Relaxed structures: Cmcm ZrSi2(010) on Pm-3m MgAu(110)

9 cells of ZrSi2(010) on 8 of MgAu(110), with [103] along [1-11]; the film is strained by +2.0% and −3.3% in the plane and +0.6% along its normal. The learned potential PET-MAD placed the film on the substrate, for up to three pairs of terminations. DFT then relaxed up to 6 Å on each side of the interface, with the rest of the substrate held and the rest of the film rigid, and the same atoms of each slab alone.

The interface (40 Au, 40 Mg, 72 Si and 36 Zr atoms), relaxed in r2SCAN+rVV10:
188
Lattice="6.5066 9.2018 0 -6.5066 9.2018 0 0 0 38.4" pbc="T T F"
Mg -0.001 0 6.967
Mg -3.254 4.601 6.967
Mg -0.001 4.601 6.967
Mg 3.253 4.601 6.967
Mg -3.254 9.202 6.967
Mg 0 9.202 6.967
Mg 3.253 9.202 6.967
Mg 0 13.803 6.967
Au -1.626 6.899 7.131
Au 1.627 6.899 7.131
Au -4.88 11.5 7.131
Au -1.626 11.5 7.131
Au 1.627 11.5 7.131
Au 4.88 11.5 7.131
Au -1.626 16.101 7.131
Au 1.627 16.101 7.131
Mg -0.002 2.301 9.326
Au -1.63 4.6 9.323
Au 1.623 4.6 9.323
Mg -3.255 6.902 9.326
Mg -0.002 6.902 9.326
Mg 3.252 6.902 9.326
Au -4.883 9.201 9.323
Au -1.63 9.201 9.323
Au 1.623 9.201 9.323
Au 4.877 9.201 9.323
Mg -3.255 11.503 9.326
Mg -0.002 11.503 9.326
Mg 3.252 11.503 9.326
Au -1.63 13.802 9.323
Au 1.623 13.802 9.323
Mg -0.002 16.104 9.326
Mg 0 0 11.619
Au -1.627 2.3 11.619
Au 1.627 2.3 11.619
Mg -3.253 4.601 11.619
Mg 0 4.601 11.619
Mg 3.253 4.601 11.619
Au -4.88 6.901 11.619
Au -1.627 6.901 11.619
Au 1.627 6.901 11.619
Au 4.88 6.901 11.619
Mg -3.253 9.202 11.619
Mg 0 9.202 11.619
Mg 3.253 9.202 11.619
Au -1.627 11.502 11.619
Au 1.627 11.502 11.619
Mg 0 13.803 11.619
Mg -0.008 2.321 13.893
Au 1.689 4.581 13.854
Mg -3.211 6.899 13.901
Mg 0.01 6.93 13.933
Mg 3.23 6.929 13.893
Au -4.885 9.217 13.908
Au 4.915 9.189 13.924
Au -1.682 9.256 13.855
Mg -3.262 11.513 13.88
Mg 0.022 11.505 13.888
Mg 3.266 11.532 13.916
Au -1.609 13.786 13.905
Au 1.59 13.857 13.918
Mg -0.009 16.116 13.917
Au 1.656 9.229 14.05
Au -1.614 4.631 14.055
Au 4.853 7.191 16.139
Au -1.689 11.493 16.113
Au -4.807 11.602 16.138
Au 1.658 15.905 16.119
Au -1.433 2.729 16.212
Mg 0.39 4.869 16.197
Mg -0.344 9.017 16.189
Mg -3.366 9.074 16.184
Mg -6.374 9.312 16.244
Au 1.466 11.157 16.2
Mg -0.093 13.757 16.247
Mg -3.093 14.014 16.178
Au -1.775 6.523 16.307
Au 1.82 7.353 16.291
Mg 3.594 9.572 16.343
Mg 2.941 13.523 16.305
Si 0.046 6.951 18.081
Si 2.129 3.772 18.248
Si -2.018 10.138 18.231
Si -0.649 1.828 18.346
Si -5.005 7.929 18.282
Si -1.389 15.179 18.291
Si 0.773 12.083 18.359
Si -2.819 4.979 18.839
Si 2.948 8.95 18.93
Zr 2.568 6.359 19.095
Zr -2.455 7.561 19.105
Zr -4.619 10.479 19.12
Zr 3.314 11.565 19.121
Zr -1.771 12.631 19.116
Zr -0.317 4.386 19.2
Zr 5.497 8.469 19.164
Zr 0.434 9.525 19.184
Zr 1.131 14.643 19.159
Si -3.546 9.011 21.244
Si 4.393 10.015 21.246
Si -0.671 11.059 21.248
Si 2.233 13.101 21.244
Si -2.844 14.105 21.239
Si 0.79 2.852 21.253
Si -1.748 3.37 21.308
Si 1.147 5.418 21.296
Si -1.385 5.954 21.254
Si -3.91 6.471 21.297
Si 4.03 7.441 21.297
Si 1.502 7.963 21.253
Si -1.025 8.5 21.295
Si -6.077 9.511 21.286
Si 1.863 10.545 21.307
Si -3.194 11.558 21.29
Si -0.311 13.604 21.283
Si 0.06 16.159 21.255
Zr -0.664 1.845 23.44
Zr 2.228 3.89 23.44
Zr -2.833 4.912 23.44
Zr 0.059 6.957 23.44
Zr -5.002 7.98 23.44
Zr 2.95 9.002 23.44
Zr -2.11 10.024 23.44
Zr 0.782 12.069 23.44
Zr -1.387 15.136 23.44
Si -0.302 4.401 24.231
Si 2.59 6.445 24.231
Si -2.471 7.468 24.231
Si 5.482 8.49 24.231
Si 0.421 9.513 24.231
Si -4.64 10.535 24.231
Si 3.313 11.557 24.231
Si -1.748 12.58 24.231
Si 1.144 14.625 24.231
Si -1.746 3.376 25.798
Si 1.145 5.42 25.798
Si -3.915 6.443 25.798
Si 4.037 7.465 25.798
Si -1.023 8.488 25.798
Si -6.084 9.51 25.798
Si 1.868 10.533 25.798
Si -3.192 11.555 25.798
Si -0.301 13.6 25.798
Zr 0.784 2.865 26.593
Zr -1.385 5.933 26.593
Zr 1.507 7.977 26.593
Zr -3.554 9 26.593
Zr 4.398 10.022 26.593
Zr -0.662 11.044 26.593
Zr 2.23 13.089 26.593
Zr -2.831 14.112 26.593
Zr 0.061 16.157 26.593
Si -0.299 4.399 28.721
Si 2.592 6.444 28.721
Si -2.468 7.466 28.721
Si 5.484 8.489 28.721
Si 0.423 9.511 28.721
Si -4.637 10.534 28.721
Si 3.315 11.556 28.721
Si -1.745 12.579 28.721
Si 1.146 14.623 28.721
Si -0.662 1.845 28.77
Si 2.23 3.89 28.77
Si -2.831 4.912 28.77
Si 0.061 6.957 28.77
Si -5 7.979 28.77
Si 2.953 9.002 28.77
Si -2.108 10.024 28.77
Si 0.784 12.069 28.77
Si -1.385 15.136 28.77
Zr -1.75 3.377 30.857
Zr 1.142 5.421 30.857
Zr -3.918 6.444 30.857
Zr 4.034 7.466 30.857
Zr -1.027 8.489 30.857
Zr -6.087 9.511 30.857
Zr 1.865 10.534 30.857
Zr -3.195 11.556 30.857
Zr -0.304 13.601 30.857
Si 0.779 2.865 31.476
Si -1.389 5.932 31.476
Si 1.502 7.977 31.476
Si -3.558 8.999 31.476
Si 4.394 10.022 31.476
Si -0.667 11.044 31.476
Si 2.225 13.089 31.476
Si -2.836 14.112 31.476
Si 0.056 16.156 31.476

The strained slab of Cmcm ZrSi2(010) alone (72 Si and 36 Zr atoms), relaxed in r2SCAN+rVV10:
108
Lattice="6.5066 9.2018 0 -6.5066 9.2018 0 0 0 25.92" pbc="T T F"
Si -0.639 1.86 6.52
Si 2.253 3.905 6.52
Si -2.808 4.928 6.52
Si 0.084 6.972 6.52
Si -4.977 7.995 6.52
Si 2.976 9.017 6.52
Si -2.085 10.04 6.52
Si 0.807 12.085 6.52
Si -1.362 15.152 6.52
Zr -0.277 4.416 7.105
Zr 2.615 6.461 7.105
Zr -2.446 7.484 7.105
Zr 5.506 8.506 7.105
Zr 0.446 9.528 7.105
Zr -4.615 10.551 7.105
Zr 3.338 11.573 7.105
Zr -1.723 12.596 7.105
Zr 1.169 14.641 7.105
Si 0.807 2.883 9.205
Si -1.362 5.95 9.205
Si 1.53 7.995 9.205
Si -3.531 9.018 9.205
Si 4.421 10.04 9.205
Si -0.639 11.062 9.205
Si 2.253 13.107 9.205
Si -2.808 14.13 9.205
Si 0.084 16.174 9.205
Si -1.723 3.395 9.255
Si 1.168 5.439 9.255
Si -3.892 6.462 9.255
Si 4.06 7.484 9.255
Si -1.001 8.507 9.255
Si -6.061 9.529 9.255
Si 1.891 10.552 9.255
Si -3.169 11.574 9.255
Si -0.278 13.619 9.255
Zr -0.64 1.861 11.383
Zr 2.252 3.906 11.383
Zr -2.809 4.928 11.383
Zr 0.083 6.973 11.383
Zr -4.978 7.995 11.383
Zr 2.975 9.018 11.383
Zr -2.086 10.04 11.383
Zr 0.806 12.085 11.383
Zr -1.363 15.152 11.383
Si -0.278 4.417 12.174
Si 2.614 6.461 12.174
Si -2.447 7.484 12.174
Si 5.506 8.506 12.174
Si 0.445 9.529 12.174
Si -4.615 10.551 12.174
Si 3.337 11.573 12.174
Si -1.724 12.596 12.174
Si 1.168 14.641 12.174
Si -1.722 3.392 13.741
Si 1.17 5.436 13.741
Si -3.891 6.459 13.741
Si 4.061 7.481 13.741
Si -0.999 8.504 13.741
Si -6.06 9.526 13.741
Si 1.893 10.549 13.741
Si -3.168 11.571 13.741
Si -0.276 13.616 13.741
Zr 0.808 2.881 14.536
Zr -1.361 5.949 14.536
Zr 1.531 7.993 14.536
Zr -3.53 9.016 14.536
Zr 4.423 10.038 14.536
Zr -0.638 11.06 14.536
Zr 2.254 13.105 14.536
Zr -2.807 14.128 14.536
Zr 0.085 16.173 14.536
Si -0.638 1.861 16.713
Si 2.254 3.906 16.713
Si -0.275 4.415 16.664
Si -2.807 4.928 16.713
Si 2.617 6.46 16.664
Si 0.085 6.973 16.713
Si -2.444 7.482 16.664
Si -4.976 7.995 16.713
Si 5.508 8.505 16.664
Si 2.977 9.018 16.713
Si 0.448 9.527 16.664
Si -2.084 10.04 16.713
Si -4.613 10.55 16.664
Si 3.34 11.572 16.664
Si 0.808 12.085 16.713
Si -1.721 12.595 16.664
Si 1.171 14.639 16.664
Si -1.361 15.152 16.713
Zr -1.725 3.393 18.8
Zr 1.167 5.437 18.8
Zr -3.894 6.46 18.8
Zr 4.058 7.482 18.8
Zr -1.002 8.505 18.8
Zr -6.063 9.527 18.8
Zr 1.89 10.55 18.8
Zr -3.171 11.572 18.8
Zr -0.279 13.617 18.8
Si 0.804 2.881 19.419
Si -1.365 5.948 19.419
Si 1.527 7.993 19.419
Si -3.534 9.015 19.419
Si 4.418 10.038 19.419
Si -0.642 11.06 19.419
Si 2.25 13.105 19.419
Si -2.811 14.128 19.419
Si 0.081 16.172 19.419

The interface (40 Au, 40 Mg, 72 Si and 36 Zr atoms), relaxed in r2SCAN+rVV10:
188
Lattice="6.5066 9.2018 0 -6.5066 9.2018 0 0 0 38.4" pbc="T T F"
Mg -0.001 0 6.977
Mg -3.254 4.601 6.977
Mg -0.001 4.601 6.977
Mg 3.253 4.601 6.977
Mg -3.254 9.202 6.977
Mg 0 9.202 6.977
Mg 3.253 9.202 6.977
Mg 0 13.803 6.977
Au -1.626 6.899 7.14
Au 1.627 6.899 7.14
Au -4.88 11.5 7.14
Au -1.626 11.5 7.14
Au 1.627 11.5 7.14
Au 4.88 11.5 7.14
Au -1.626 16.101 7.14
Au 1.627 16.101 7.14
Mg -0.002 2.301 9.336
Au -1.63 4.6 9.333
Au 1.623 4.6 9.333
Mg -3.255 6.902 9.336
Mg -0.002 6.902 9.336
Mg 3.252 6.902 9.336
Au -4.883 9.201 9.333
Au -1.63 9.201 9.333
Au 1.623 9.201 9.333
Au 4.877 9.201 9.333
Mg -3.255 11.503 9.336
Mg -0.002 11.503 9.336
Mg 3.252 11.503 9.336
Au -1.63 13.802 9.333
Au 1.623 13.802 9.333
Mg -0.002 16.104 9.336
Mg 0 0 11.628
Au -1.627 2.3 11.628
Au 1.627 2.3 11.628
Mg -3.253 4.601 11.628
Mg 0 4.601 11.628
Mg 3.253 4.601 11.628
Au -4.88 6.901 11.628
Au -1.627 6.901 11.628
Au 1.627 6.901 11.628
Au 4.88 6.901 11.628
Mg -3.253 9.202 11.628
Mg 0 9.202 11.628
Mg 3.253 9.202 11.628
Au -1.627 11.502 11.628
Au 1.627 11.502 11.628
Mg 0 13.803 11.628
Au -1.71 4.608 13.849
Au -1.519 9.166 13.848
Mg 0.011 2.314 13.889
Au 1.702 4.579 13.869
Mg -3.37 6.897 13.909
Mg 0.127 6.886 13.917
Au -4.973 9.208 13.865
Au 1.675 9.203 13.902
Mg -3.259 11.475 13.881
Au 1.563 13.791 13.903
Mg 3.261 6.882 14.01
Au 4.856 9.191 14.007
Mg 0.055 11.494 14.018
Mg 3.195 11.493 13.995
Au -1.587 13.781 14.014
Mg -0.011 16.101 14.012
Au -1.616 6.904 15.932
Mg -3.202 9.19 15.924
Mg -0.06 4.608 15.976
Au -1.603 2.285 16.108
Au -1.662 11.505 16.139
Mg 3.168 4.536 16.212
Mg -3.22 4.56 16.198
Mg -6.425 9.232 16.244
Mg 3.167 9.075 16.347
Mg -0.03 9.242 16.261
Au -4.883 11.485 16.299
Au -1.63 16.089 16.316
Mg 0.112 13.924 16.4
Au 1.367 6.783 16.889
Au -4.504 7.001 16.927
Au 1.696 11.489 17.033
Zr -1.548 6.845 18.699
Zr 0.645 3.74 18.763
Zr -3.741 9.953 18.757
Zr 4.21 10.978 18.793
Zr -0.796 11.904 18.799
Zr 3.534 5.916 18.857
Zr -0.129 16.971 18.864
Zr 1.358 8.909 18.971
Zr 2.042 13.992 18.971
Si 0.235 1.173 19.267
Si -1.902 4.309 19.333
Si -3.331 12.514 19.253
Si 0.978 6.322 19.427
Si -4.077 7.372 19.449
Si 3.876 8.439 19.406
Si -1.198 9.381 19.358
Si -0.474 14.451 19.423
Si 1.707 11.447 19.586
Si -4.8 11.447 20.903
Si -0.476 5.3 20.994
Si 2.43 7.36 21.032
Si -2.624 8.388 21.009
Si 5.336 9.418 20.998
Si -1.935 13.467 21
Si 0.975 15.533 21.042
Si 0.217 10.4 21.072
Si 3.196 12.494 21.064
Zr -0.805 2.753 21.864
Zr 2.06 4.792 21.857
Zr -2.985 5.843 21.865
Zr -0.114 7.846 21.863
Zr -5.162 8.899 21.857
Zr 2.799 9.924 21.879
Zr -2.293 10.933 21.865
Zr 0.609 12.968 21.878
Zr -1.552 16.044 21.881
Si 0.258 1.22 23.991
Si 0.619 3.778 24.023
Si -1.911 4.287 23.991
Si 3.511 5.823 24.023
Si 0.981 6.332 23.991
Si -1.55 6.845 24.023
Si -4.08 7.355 23.991
Si 3.872 8.377 23.991
Si 1.342 8.89 24.023
Si -1.188 9.399 23.991
Si -3.719 9.912 24.023
Si 4.234 10.935 24.023
Si 1.704 11.444 23.991
Si -0.827 11.957 24.023
Si -3.357 12.467 23.991
Si 2.065 14.002 24.023
Si -0.465 14.512 23.991
Si -0.104 17.069 24.023
Zr -0.468 5.313 26.155
Zr 2.424 7.358 26.155
Zr -2.636 8.38 26.155
Zr 5.316 9.403 26.155
Zr 0.255 10.425 26.155
Zr -4.805 11.447 26.155
Zr 3.147 12.47 26.155
Zr -1.913 13.492 26.155
Zr 0.978 15.537 26.155
Si -0.828 2.756 26.946
Si 2.064 4.801 26.946
Si -2.997 5.824 26.946
Si -0.105 7.869 26.946
Si -5.166 8.891 26.946
Si 2.787 9.913 26.946
Si -2.274 10.936 26.946
Si 0.618 12.981 26.946
Si -1.551 16.048 26.946
Si 0.619 3.775 28.534
Si 3.511 5.82 28.534
Si -1.55 6.843 28.534
Si 1.342 8.887 28.534
Si -3.718 9.91 28.534
Si 4.234 10.932 28.534
Si -0.827 11.955 28.534
Si 2.065 13.999 28.534
Si -0.104 17.067 28.534
Zr 0.259 1.218 29.256
Zr -1.91 4.285 29.256
Zr 0.982 6.33 29.256
Zr -4.079 7.353 29.256
Zr 3.873 8.375 29.256
Zr -1.187 9.397 29.256
Zr 1.705 11.442 29.256
Zr -3.356 12.465 29.256
Zr -0.464 14.509 29.256
Si -0.83 2.756 31.431
Si 2.062 4.801 31.431
Si -2.999 5.824 31.431
Si -0.107 7.869 31.431
Si -5.168 8.891 31.431
Si 2.785 9.913 31.431
Si -2.276 10.936 31.431
Si 0.616 12.981 31.431
Si -1.553 16.048 31.431
Si -0.461 5.303 31.459
Si 2.43 7.348 31.459
Si -2.63 8.37 31.459
Si 5.322 9.393 31.459
Si 0.262 10.415 31.459
Si -4.799 11.437 31.459
Si 3.153 12.46 31.459
Si -1.907 13.482 31.459
Si 0.984 15.527 31.459

The strained slab of Cmcm ZrSi2(010) alone (72 Si and 36 Zr atoms), relaxed in r2SCAN+rVV10:
108
Lattice="6.5066 9.2018 0 -6.5066 9.2018 0 0 0 25.6" pbc="T T F"
Zr 0.62 3.772 6.522
Zr 3.512 5.817 6.522
Zr -1.548 6.839 6.522
Zr 1.343 8.884 6.522
Zr -3.718 9.906 6.522
Zr 4.235 10.929 6.522
Zr -0.826 11.951 6.522
Zr 2.066 13.996 6.522
Zr -0.102 17.063 6.522
Si 0.259 1.216 6.831
Si -1.911 4.283 6.824
Si 0.982 6.328 6.83
Si -4.079 7.35 6.828
Si 3.873 8.373 6.822
Si -1.188 9.395 6.826
Si 1.705 11.44 6.824
Si -3.356 12.462 6.823
Si -0.465 14.508 6.829
Si -0.465 5.305 8.563
Si 2.429 7.351 8.562
Si -2.633 8.373 8.563
Si 5.318 9.394 8.562
Si 0.259 10.418 8.562
Si -4.801 11.44 8.563
Si 3.15 12.462 8.562
Si -1.911 13.484 8.563
Si 0.982 15.53 8.563
Zr -0.826 2.749 9.474
Zr 2.066 4.794 9.475
Zr -2.995 5.816 9.475
Zr -0.103 7.861 9.474
Zr -5.164 8.884 9.475
Zr 2.789 9.906 9.475
Zr -2.271 10.928 9.475
Zr 0.62 12.973 9.474
Zr -1.549 16.04 9.475
Si 0.259 1.214 11.588
Si 0.62 3.772 11.62
Si -1.91 4.281 11.588
Si 3.512 5.817 11.62
Si 0.982 6.326 11.588
Si -1.549 6.839 11.62
Si -4.079 7.348 11.588
Si 3.874 8.371 11.588
Si 1.343 8.884 11.62
Si -1.187 9.393 11.588
Si -3.717 9.906 11.62
Si 4.235 10.929 11.62
Si 1.705 11.438 11.588
Si -0.826 11.951 11.62
Si -3.356 12.46 11.588
Si 2.066 13.996 11.62
Si -0.464 14.505 11.588
Si -0.103 17.063 11.62
Zr -0.466 5.307 13.752
Zr 2.426 7.351 13.752
Zr -2.635 8.374 13.752
Zr 5.318 9.396 13.752
Zr 0.257 10.419 13.752
Zr -4.804 11.441 13.752
Zr 3.149 12.464 13.752
Zr -1.912 13.486 13.752
Zr 0.98 15.531 13.752
Si -0.827 2.75 14.543
Si 2.065 4.795 14.543
Si -2.996 5.817 14.543
Si -0.104 7.862 14.543
Si -5.165 8.885 14.543
Si 2.788 9.907 14.543
Si -2.273 10.93 14.543
Si 0.619 12.974 14.543
Si -1.55 16.042 14.543
Si 0.621 3.769 16.131
Si 3.513 5.814 16.131
Si -1.548 6.836 16.131
Si 1.344 8.881 16.131
Si -3.717 9.903 16.131
Si 4.236 10.926 16.131
Si -0.825 11.948 16.131
Si 2.067 13.993 16.131
Si -0.102 17.06 16.131
Zr 0.26 1.212 16.854
Zr -1.909 4.279 16.854
Zr 0.983 6.324 16.854
Zr -4.078 7.346 16.854
Zr 3.875 8.369 16.854
Zr -1.186 9.391 16.854
Zr 1.706 11.436 16.854
Zr -3.355 12.459 16.854
Zr -0.463 14.503 16.854
Si -0.829 2.75 19.029
Si 2.063 4.795 19.029
Si -2.998 5.818 19.029
Si -0.106 7.862 19.029
Si -5.166 8.885 19.029
Si 2.786 9.907 19.029
Si -2.275 10.93 19.029
Si 0.617 12.974 19.029
Si -1.552 16.042 19.029
Si -0.46 5.297 19.056
Si 2.432 7.342 19.056
Si -2.629 8.364 19.056
Si 5.324 9.386 19.056
Si 0.263 10.409 19.056
Si -4.798 11.431 19.056
Si 3.155 12.454 19.056
Si -1.906 13.476 19.056
Si 0.986 15.521 19.056

The interface (40 Au, 40 Mg, 72 Si and 36 Zr atoms), relaxed in r2SCAN+rVV10:
188
Lattice="6.5066 9.2018 0 -6.5066 9.2018 0 0 0 38.4" pbc="T T F"
Mg -0.001 0 7.185
Mg -3.254 4.601 7.185
Mg -0.001 4.601 7.185
Mg 3.253 4.601 7.185
Mg -3.254 9.202 7.185
Mg 0 9.202 7.185
Mg 3.253 9.202 7.185
Mg 0 13.803 7.185
Au -1.626 6.899 7.348
Au 1.627 6.899 7.348
Au -4.88 11.5 7.348
Au -1.626 11.5 7.348
Au 1.627 11.5 7.348
Au 4.88 11.5 7.348
Au -1.626 16.101 7.348
Au 1.627 16.101 7.348
Mg -0.002 2.301 9.544
Au -1.63 4.6 9.541
Au 1.623 4.6 9.541
Mg -3.255 6.902 9.544
Mg -0.002 6.902 9.544
Mg 3.252 6.902 9.544
Au -4.883 9.201 9.541
Au -1.63 9.201 9.541
Au 1.623 9.201 9.541
Au 4.877 9.201 9.541
Mg -3.255 11.503 9.544
Mg -0.002 11.503 9.544
Mg 3.252 11.503 9.544
Au -1.63 13.802 9.541
Au 1.623 13.802 9.541
Mg -0.002 16.104 9.544
Mg 0 0 11.836
Au -1.627 2.3 11.836
Au 1.627 2.3 11.836
Mg -3.253 4.601 11.836
Mg 0 4.601 11.836
Mg 3.253 4.601 11.836
Au -4.88 6.901 11.836
Au -1.627 6.901 11.836
Au 1.627 6.901 11.836
Au 4.88 6.901 11.836
Mg -3.253 9.202 11.836
Mg 0 9.202 11.836
Mg 3.253 9.202 11.836
Au -1.627 11.502 11.836
Au 1.627 11.502 11.836
Mg 0 13.803 11.836
Mg 0.008 2.334 14.132
Mg -3.282 6.907 14.114
Mg 0.002 6.914 14.09
Mg 3.283 6.929 14.12
Au -4.899 9.232 14.144
Mg -3.249 11.518 14.097
Mg -0.006 11.501 14.132
Mg 3.254 11.515 14.115
Au -1.597 13.803 14.146
Mg 0.002 16.12 14.135
Au -1.627 4.613 14.195
Au 1.67 4.612 14.167
Au -1.663 9.223 14.157
Au 1.618 9.226 14.199
Au 4.954 9.192 14.196
Au 1.557 13.845 14.185
Au -1.651 6.898 16.346
Au -1.606 2.322 16.425
Mg 0.053 4.643 16.384
Mg 3.328 4.71 16.394
Au 1.637 6.937 16.359
Mg -3.308 9.148 16.398
Mg -0.067 9.186 16.389
Mg 3.288 9.241 16.358
Au -1.706 11.46 16.425
Au 1.599 11.504 16.428
Au -4.78 11.598 16.418
Mg 3.21 13.786 16.357
Au 4.952 7.006 16.464
Mg -6.408 9.308 16.484
Mg -0.073 13.749 16.49
Au 1.579 16.048 16.461
Si 0.049 6.946 18.639
Si 2.102 3.857 18.72
Si 2.545 6.483 18.741
Si -2.449 7.412 18.742
Si -5.042 7.992 18.738
Si -2.014 10.029 18.714
Si -4.697 10.524 18.747
Si 3.296 11.542 18.685
Si -1.732 12.569 18.749
Si -1.384 15.096 18.744
Si -0.709 1.792 18.765
Si 5.402 8.462 18.813
Si 0.793 12.105 18.77
Si 1.192 14.629 18.801
Si -2.809 4.885 18.92
Si 2.905 9.008 18.938
Si -0.338 4.408 18.972
Si 0.433 9.485 18.959
Zr 0.764 2.832 20.949
Zr -3.559 9 20.883
Zr -0.674 11.06 20.945
Zr -2.859 14.092 20.891
Zr 0.044 16.146 20.925
Zr -1.403 5.94 20.989
Zr 1.493 7.954 20.992
Zr 4.383 10.007 20.992
Zr 2.213 13.087 20.986
Si 1.132 5.394 21.745
Si -1.043 8.499 21.744
Si -6.087 9.485 21.748
Si -0.328 13.607 21.748
Si -1.759 3.371 21.757
Si -3.937 6.453 21.754
Si 4.027 7.439 21.755
Si 1.848 10.523 21.758
Si -3.208 11.545 21.75
Si -0.317 4.39 23.317
Si 2.575 6.434 23.317
Si -2.486 7.457 23.317
Si 5.467 8.479 23.317
Si 0.406 9.502 23.317
Si -4.655 10.524 23.317
Si 3.298 11.546 23.317
Si -1.763 12.569 23.317
Si 1.129 14.614 23.317
Zr -0.678 1.834 24.112
Zr 2.213 3.879 24.112
Zr -2.847 4.902 24.112
Zr 0.045 6.946 24.112
Zr -5.016 7.969 24.112
Zr 2.936 8.991 24.112
Zr -2.124 10.014 24.112
Zr 0.767 12.058 24.112
Zr -1.401 15.126 24.112
Si -1.763 3.367 26.244
Si 1.129 5.412 26.244
Si -3.932 6.434 26.244
Si 4.021 7.457 26.244
Si -1.04 8.479 26.244
Si -6.101 9.501 26.244
Si 1.852 10.524 26.244
Si -3.209 11.546 26.244
Si -0.317 13.591 26.244
Si 0.767 2.858 26.277
Si -1.402 5.925 26.277
Si 1.49 7.97 26.277
Si -3.571 8.992 26.277
Si 4.382 10.014 26.277
Si -0.679 11.037 26.277
Si 2.213 13.082 26.277
Si -2.848 14.104 26.277
Si 0.044 16.149 26.277
Zr -0.319 4.391 28.38
Zr 2.573 6.435 28.38
Zr -2.488 7.458 28.38
Zr 5.465 8.48 28.38
Zr 0.404 9.503 28.38
Zr -4.656 10.525 28.38
Zr 3.296 11.547 28.38
Zr -1.765 12.57 28.38
Zr 1.127 14.615 28.38
Si -0.68 1.835 29.294
Si 2.212 3.88 29.294
Si -2.849 4.902 29.294
Si 0.043 6.947 29.294
Si -5.018 7.97 29.294
Si 2.935 8.992 29.294
Si -2.126 10.015 29.294
Si 0.766 12.06 29.294
Si -1.403 15.127 29.294
Si 0.768 2.859 31.006
Si -1.401 5.926 31.006
Si 1.491 7.971 31.006
Si -3.569 8.993 31.006
Si 4.383 10.016 31.006
Si -0.678 11.038 31.006
Si 2.214 13.083 31.006
Si -2.846 14.105 31.006
Si 0.045 16.15 31.006
Zr -1.764 3.371 31.32
Zr 1.128 5.415 31.32
Zr -3.933 6.438 31.32
Zr 4.02 7.46 31.32
Zr -1.041 8.483 31.32
Zr -6.102 9.505 31.32
Zr 1.851 10.528 31.32
Zr -3.21 11.55 31.32
Zr -0.318 13.595 31.32

The strained slab of Cmcm ZrSi2(010) alone (72 Si and 36 Zr atoms), relaxed in r2SCAN+rVV10:
108
Lattice="6.5066 9.2018 0 -6.5066 9.2018 0 0 0 25.6" pbc="T T F"
Si -0.672 1.844 6.492
Si 2.22 3.889 6.492
Si -2.841 4.911 6.492
Si 0.051 6.956 6.492
Si -5.01 7.978 6.492
Si 2.942 9.001 6.492
Si -2.118 10.023 6.492
Si 0.774 12.068 6.492
Si -1.395 15.135 6.492
Si -0.311 4.4 6.557
Si 2.581 6.445 6.557
Si -2.48 7.467 6.557
Si 5.473 8.489 6.557
Si 0.412 9.512 6.557
Si -4.649 10.534 6.557
Si 3.304 11.557 6.557
Si -1.757 12.579 6.557
Si 1.135 14.624 6.557
Zr 0.773 2.867 8.799
Zr -1.396 5.934 8.799
Zr 1.496 7.979 8.799
Zr -3.565 9.001 8.799
Zr 4.388 10.024 8.799
Zr -0.673 11.046 8.799
Zr 2.219 13.091 8.799
Zr -2.842 14.113 8.799
Zr 0.05 16.158 8.799
Si -1.757 3.378 9.44
Si 1.135 5.423 9.44
Si -3.926 6.445 9.44
Si 4.027 7.468 9.44
Si -1.034 8.49 9.44
Si -6.095 9.512 9.44
Si 1.858 10.535 9.44
Si -3.203 11.557 9.44
Si -0.311 13.602 9.44
Si -0.312 4.4 11.055
Si 2.58 6.444 11.055
Si -2.481 7.467 11.055
Si 5.472 8.489 11.055
Si 0.411 9.512 11.055
Si -4.649 10.534 11.055
Si 3.303 11.556 11.055
Si -1.758 12.579 11.055
Si 1.134 14.624 11.055
Zr -0.673 1.844 11.85
Zr 2.218 3.889 11.85
Zr -2.842 4.912 11.85
Zr 0.05 6.956 11.85
Zr -5.011 7.979 11.85
Zr 2.941 9.001 11.85
Zr -2.119 10.024 11.85
Zr 0.773 12.068 11.85
Zr -1.396 15.136 11.85
Si 0.772 2.868 14.015
Si -1.758 3.377 13.982
Si 1.134 5.422 13.982
Si -1.397 5.935 14.015
Si -3.926 6.444 13.982
Si 4.026 7.467 13.982
Si 1.495 7.98 14.015
Si -1.035 8.489 13.982
Si -3.565 9.002 14.015
Si -6.095 9.511 13.982
Si 4.387 10.025 14.015
Si 1.857 10.534 13.982
Si -0.674 11.047 14.015
Si -3.204 11.556 13.982
Si 2.218 13.092 14.015
Si -0.312 13.601 13.982
Si -2.842 14.114 14.015
Si 0.049 16.159 14.015
Zr -0.314 4.401 16.118
Zr 2.578 6.445 16.118
Zr -2.482 7.468 16.118
Zr 5.47 8.49 16.118
Zr 0.409 9.513 16.118
Zr -4.651 10.535 16.118
Zr 3.301 11.557 16.118
Zr -1.76 12.58 16.118
Zr 1.132 14.625 16.118
Si -0.675 1.845 17.032
Si 2.217 3.89 17.032
Si -2.844 4.913 17.032
Si 0.048 6.957 17.032
Si -5.013 7.98 17.032
Si 2.94 9.002 17.032
Si -2.121 10.025 17.032
Si 0.771 12.07 17.032
Si -1.398 15.137 17.032
Si 0.773 2.869 18.744
Si -1.395 5.936 18.744
Si 1.496 7.981 18.744
Si -3.564 9.003 18.744
Si 4.388 10.026 18.744
Si -0.672 11.048 18.744
Si 2.219 13.093 18.744
Si -2.841 14.115 18.744
Si 0.051 16.16 18.744
Zr -1.759 3.381 19.058
Zr 1.133 5.426 19.058
Zr -3.928 6.448 19.058
Zr 4.025 7.47 19.058
Zr -1.036 8.493 19.058
Zr -6.097 9.515 19.058
Zr 1.856 10.538 19.058
Zr -3.205 11.56 19.058
Zr -0.313 13.605 19.058
